Relaxed structures from a DFT study of SiCl4 adsorbed on Si(100)-(2×1), with one OH and one H on each dimer, and every OH on the same side of the row

They can include metastable forms and reference structures, such as a clean host or a free molecule. Learned potentials proposed many of the starting structures, and made any amorphous part.

A slab (Cl4H24O4Si57), relaxed in r2SCAN+rVV10 with the first 32 atoms held:
89
Lattice="10.8715 0 0 0 10.8715 0 0 0 32" pbc="T T F"
H 0.806 0.806 5.006
H 6.239 0.804 5
H 1.912 1.912 5.006
H 7.35 1.914 5
H 3.524 3.524 5.006
H 8.957 3.522 5
H 4.63 4.63 5.006
H 10.068 4.632 5
H 0.804 6.239 5
H 6.242 6.242 5.006
H 7.348 7.348 5.006
H 1.914 7.35 5
H 3.522 8.957 5
H 8.959 8.959 5.006
H 4.632 10.068 5
H 10.066 10.066 5.006
Si 0 0 5.928
Si 5.436 0 5.928
Si 2.718 2.718 5.928
Si 8.154 2.718 5.928
Si 0 5.436 5.928
Si 5.436 5.436 5.928
Si 2.718 8.154 5.928
Si 8.154 8.154 5.928
Si 4.077 1.359 7.287
Si 9.513 1.359 7.287
Si 1.359 4.077 7.287
Si 6.795 4.077 7.287
Si 4.077 6.795 7.287
Si 9.513 6.795 7.287
Si 1.359 9.513 7.287
Si 6.795 9.513 7.287
Si 8.134 0.024 8.644
Si 5.461 2.699 8.644
Si 10.848 2.739 8.643
Si 8.172 5.41 8.644
Si 2.696 5.461 8.643
Si 0.025 8.136 8.644
Si 5.412 8.176 8.642
Si 2.736 10.847 8.645
Si 1.35 1.353 9.924
Si 4.081 4.084 9.92
Si 6.785 6.788 9.92
Si 9.518 9.519 9.925
Si 6.801 1.364 10.08
Si 9.509 4.071 10.08
Si 1.363 6.8 10.079
Si 4.075 9.51 10.079
Si 2.735 2.702 11.219
Si 8.167 8.133 11.22
Si 5.435 5.433 11.261
Si 0 10.87 11.267
Si 5.442 0 11.464
Si 8.16 2.712 11.494
Si 0.004 5.43 11.462
Si 2.725 8.15 11.488
Si 4.019 1.427 12.715
Si 1.434 3.989 12.683
Si 6.73 4.145 12.739
Si 9.448 6.851 12.712
Si 6.87 9.426 12.684
Si 1.304 9.582 12.741
Si 9.577 1.283 12.772
Si 4.141 6.721 12.76
Si 2.231 0.515 13.938
Si 4.932 3.218 13.941
Si 3.193 4.904 13.945
Si 7.659 5.942 13.942
Si 5.951 7.661 13.947
Si 10.373 8.642 13.921
Si 8.635 10.325 13.949
Si 0.517 2.227 13.954
H 2.638 0.177 15.332
H 5.285 2.843 15.345
H 8.034 5.584 15.344
H 10.719 8.24 15.315
O 0.074 2.685 15.491
O 2.584 5.21 15.468
O 5.495 8.118 15.482
O 8.033 10.598 15.481
H 0.621 3.375 15.883
H 6.051 8.796 15.884
H 3.078 5.814 16.031
H 8.646 0.095 16.124
Cl 2.622 8.449 16.933
Cl 0.252 10.713 17.362
Si 1.064 9.004 18.102
Cl 10.546 7.54 18.171
Cl 1.741 9.368 19.973

A slab (Cl4H24O4Si57), relaxed in r2SCAN+rVV10 with the first 32 atoms held:
89
Lattice="10.8715 0 0 0 10.8715 0 0 0 32" pbc="T T F"
H 0.806 0.806 5.006
H 6.239 0.804 5
H 1.912 1.912 5.006
H 7.35 1.914 5
H 3.524 3.524 5.006
H 8.957 3.522 5
H 4.63 4.63 5.006
H 10.068 4.632 5
H 0.804 6.239 5
H 6.242 6.242 5.006
H 7.348 7.348 5.006
H 1.914 7.35 5
H 3.522 8.957 5
H 8.959 8.959 5.006
H 4.632 10.068 5
H 10.066 10.066 5.006
Si 0 0 5.928
Si 5.436 0 5.928
Si 2.718 2.718 5.928
Si 8.154 2.718 5.928
Si 0 5.436 5.928
Si 5.436 5.436 5.928
Si 2.718 8.154 5.928
Si 8.154 8.154 5.928
Si 4.077 1.359 7.287
Si 9.513 1.359 7.287
Si 1.359 4.077 7.287
Si 6.795 4.077 7.287
Si 4.077 6.795 7.287
Si 9.513 6.795 7.287
Si 1.359 9.513 7.287
Si 6.795 9.513 7.287
Si 8.133 0.025 8.644
Si 5.46 2.704 8.644
Si 10.848 2.739 8.644
Si 8.168 5.411 8.644
Si 2.697 5.46 8.645
Si 0.03 8.135 8.642
Si 5.412 8.175 8.645
Si 2.736 10.843 8.643
Si 1.351 1.348 9.919
Si 4.085 4.089 9.927
Si 6.781 6.785 9.925
Si 9.524 9.52 9.918
Si 6.799 1.368 10.076
Si 9.508 4.075 10.078
Si 1.366 6.802 10.082
Si 4.07 9.505 10.081
Si 2.741 2.691 11.211
Si 8.184 8.125 11.207
Si 10.87 0 11.266
Si 5.424 5.446 11.282
Si 5.437 0 11.454
Si 8.157 2.718 11.49
Si 0.003 5.435 11.459
Si 2.725 8.147 11.504
Si 6.88 9.424 12.642
Si 4.017 1.417 12.72
Si 1.435 3.982 12.656
Si 6.73 4.149 12.742
Si 9.452 6.853 12.724
Si 1.294 9.583 12.745
Si 9.575 1.292 12.765
Si 4.133 6.728 12.808
Si 2.22 0.514 13.942
Si 0.517 2.237 13.945
Si 4.938 3.208 13.938
Si 3.18 4.871 13.947
Si 7.656 5.946 13.948
Si 5.972 7.69 13.944
Si 10.363 8.653 13.938
Si 8.621 10.334 13.926
H 2.598 0.172 15.346
H 5.287 2.836 15.344
H 10.7 8.286 15.348
H 8.03 5.59 15.351
O 7.983 10.616 15.447
O 0.09 2.721 15.476
O 2.521 5.072 15.465
O 5.618 8.258 15.468
H 0.649 3.419 15.838
H 6.188 8.979 15.763
H 8.519 0.265 16.054
H 3.104 5.42 16.15
Cl 2.599 8.265 16.837
Cl 4.866 6.026 17.752
Si 3.96 7.782 18.247
Cl 5.332 9.246 18.494
Cl 3.004 7.504 20.011

A slab (Cl4H24O4Si57), relaxed in r2SCAN+rVV10 with the first 32 atoms held:
89
Lattice="10.8715 0 0 0 10.8715 0 0 0 32" pbc="T T F"
H 0.806 0.806 5.006
H 6.239 0.804 5
H 1.912 1.912 5.006
H 7.35 1.914 5
H 3.524 3.524 5.006
H 8.957 3.522 5
H 4.63 4.63 5.006
H 10.068 4.632 5
H 0.804 6.239 5
H 6.242 6.242 5.006
H 7.348 7.348 5.006
H 1.914 7.35 5
H 3.522 8.957 5
H 8.959 8.959 5.006
H 4.632 10.068 5
H 10.066 10.066 5.006
Si 0 0 5.928
Si 5.436 0 5.928
Si 2.718 2.718 5.928
Si 8.154 2.718 5.928
Si 0 5.436 5.928
Si 5.436 5.436 5.928
Si 2.718 8.154 5.928
Si 8.154 8.154 5.928
Si 4.077 1.359 7.287
Si 9.513 1.359 7.287
Si 1.359 4.077 7.287
Si 6.795 4.077 7.287
Si 4.077 6.795 7.287
Si 9.513 6.795 7.287
Si 1.359 9.513 7.287
Si 6.795 9.513 7.287
Si 8.13 0.022 8.644
Si 5.45 2.693 8.644
Si 10.85 2.743 8.645
Si 8.183 5.418 8.642
Si 2.694 5.457 8.644
Si 0.018 8.126 8.643
Si 5.415 8.178 8.644
Si 2.742 10.858 8.644
Si 1.366 1.371 9.927
Si 4.063 4.067 9.925
Si 6.806 6.802 9.918
Si 9.504 9.502 9.92
Si 6.79 1.357 10.077
Si 9.52 4.085 10.082
Si 1.352 6.787 10.081
Si 4.081 9.521 10.076
Si 5.465 5.408 11.207
Si 0.023 10.845 11.212
Si 2.705 2.728 11.282
Si 8.152 8.154 11.266
Si 5.439 0 11.489
Si 8.156 2.718 11.459
Si 0.007 5.429 11.504
Si 2.719 8.153 11.454
Si 4.161 6.706 12.645
Si 9.588 1.265 12.657
Si 4.012 1.431 12.741
Si 6.733 4.136 12.724
Si 9.447 6.865 12.745
Si 1.299 9.57 12.721
Si 1.415 4.01 12.807
Si 6.857 9.446 12.765
Si 2.22 0.491 13.938
Si 0.463 2.154 13.947
Si 4.938 3.227 13.947
Si 3.254 4.969 13.945
Si 7.644 5.936 13.938
Si 5.903 7.618 13.927
Si 10.373 8.668 13.943
Si 8.67 10.391 13.945
H 2.569 0.12 15.345
H 5.313 2.871 15.349
H 7.981 5.568 15.348
H 10.749 8.325 15.347
O 5.268 7.902 15.448
O 8.241 0.003 15.476
O 10.679 2.359 15.467
O 2.9 5.531 15.471
H 8.803 0.696 15.843
H 3.469 6.253 15.768
H 5.807 8.419 16.054
H 0.395 2.703 16.15
Cl 10.74 5.546 16.809
Cl 2.13 3.318 17.767
Si 1.212 5.074 18.237
Cl 2.578 6.542 18.491
Cl 0.234 4.808 19.991

A slab (Cl4H24O4Si57), relaxed in r2SCAN+rVV10 with the first 32 atoms held:
89
Lattice="10.8715 0 0 0 10.8715 0 0 0 32" pbc="T T F"
H 0.806 0.806 5.006
H 6.239 0.804 5
H 1.912 1.912 5.006
H 7.35 1.914 5
H 3.524 3.524 5.006
H 8.957 3.522 5
H 4.63 4.63 5.006
H 10.068 4.632 5
H 0.804 6.239 5
H 6.242 6.242 5.006
H 7.348 7.348 5.006
H 1.914 7.35 5
H 3.522 8.957 5
H 8.959 8.959 5.006
H 4.632 10.068 5
H 10.066 10.066 5.006
Si 0 0 5.928
Si 5.436 0 5.928
Si 2.718 2.718 5.928
Si 8.154 2.718 5.928
Si 0 5.436 5.928
Si 5.436 5.436 5.928
Si 2.718 8.154 5.928
Si 8.154 8.154 5.928
Si 4.077 1.359 7.287
Si 9.513 1.359 7.287
Si 1.359 4.077 7.287
Si 6.795 4.077 7.287
Si 4.077 6.795 7.287
Si 9.513 6.795 7.287
Si 1.359 9.513 7.287
Si 6.795 9.513 7.287
Si 8.132 0.024 8.644
Si 5.462 2.698 8.642
Si 10.848 2.74 8.645
Si 8.173 5.412 8.644
Si 2.696 5.459 8.643
Si 0.022 8.136 8.644
Si 5.413 8.175 8.644
Si 2.737 10.848 8.644
Si 1.351 1.353 9.923
Si 4.082 4.08 9.918
Si 6.79 6.79 9.924
Si 9.514 9.518 9.925
Si 6.801 1.364 10.08
Si 9.509 4.074 10.081
Si 1.36 6.797 10.076
Si 4.076 9.512 10.078
Si 2.736 2.7 11.222
Si 8.169 8.137 11.231
Si 5.439 5.428 11.255
Si -0.001 10.869 11.261
Si 8.16 2.714 11.493
Si 0.002 5.434 11.467
Si 2.721 8.15 11.479
Si 5.444 10.87 11.466
Si 4.017 1.42 12.719
Si 1.435 3.991 12.683
Si 6.73 4.143 12.744
Si 4.141 6.721 12.739
Si 9.451 6.858 12.729
Si 6.871 9.431 12.696
Si 1.295 9.574 12.733
Si 9.581 1.287 12.763
Si 2.229 0.495 13.934
Si 0.53 2.217 13.942
Si 4.925 3.217 13.938
Si 3.196 4.913 13.936
Si 7.648 5.951 13.939
Si 5.936 7.661 13.942
Si 10.373 8.65 13.945
Si 8.638 10.343 13.953
H 2.598 0.14 15.338
H 5.258 2.842 15.345
H 8.009 5.615 15.347
H 10.735 8.279 15.348
O 0.119 2.669 15.49
O 2.611 5.247 15.462
O 5.448 8.081 15.476
O 8.054 10.66 15.481
H 0.675 3.361 15.866
H 5.997 8.735 15.921
H 8.546 0.418 16.018
H 3.16 5.806 16.02
Cl 7.884 2.916 16.835
Cl 10.267 5.169 17.444
Si 9.187 3.636 18.21
Cl 10.422 2.157 18.819
Cl 8.133 4.322 19.796
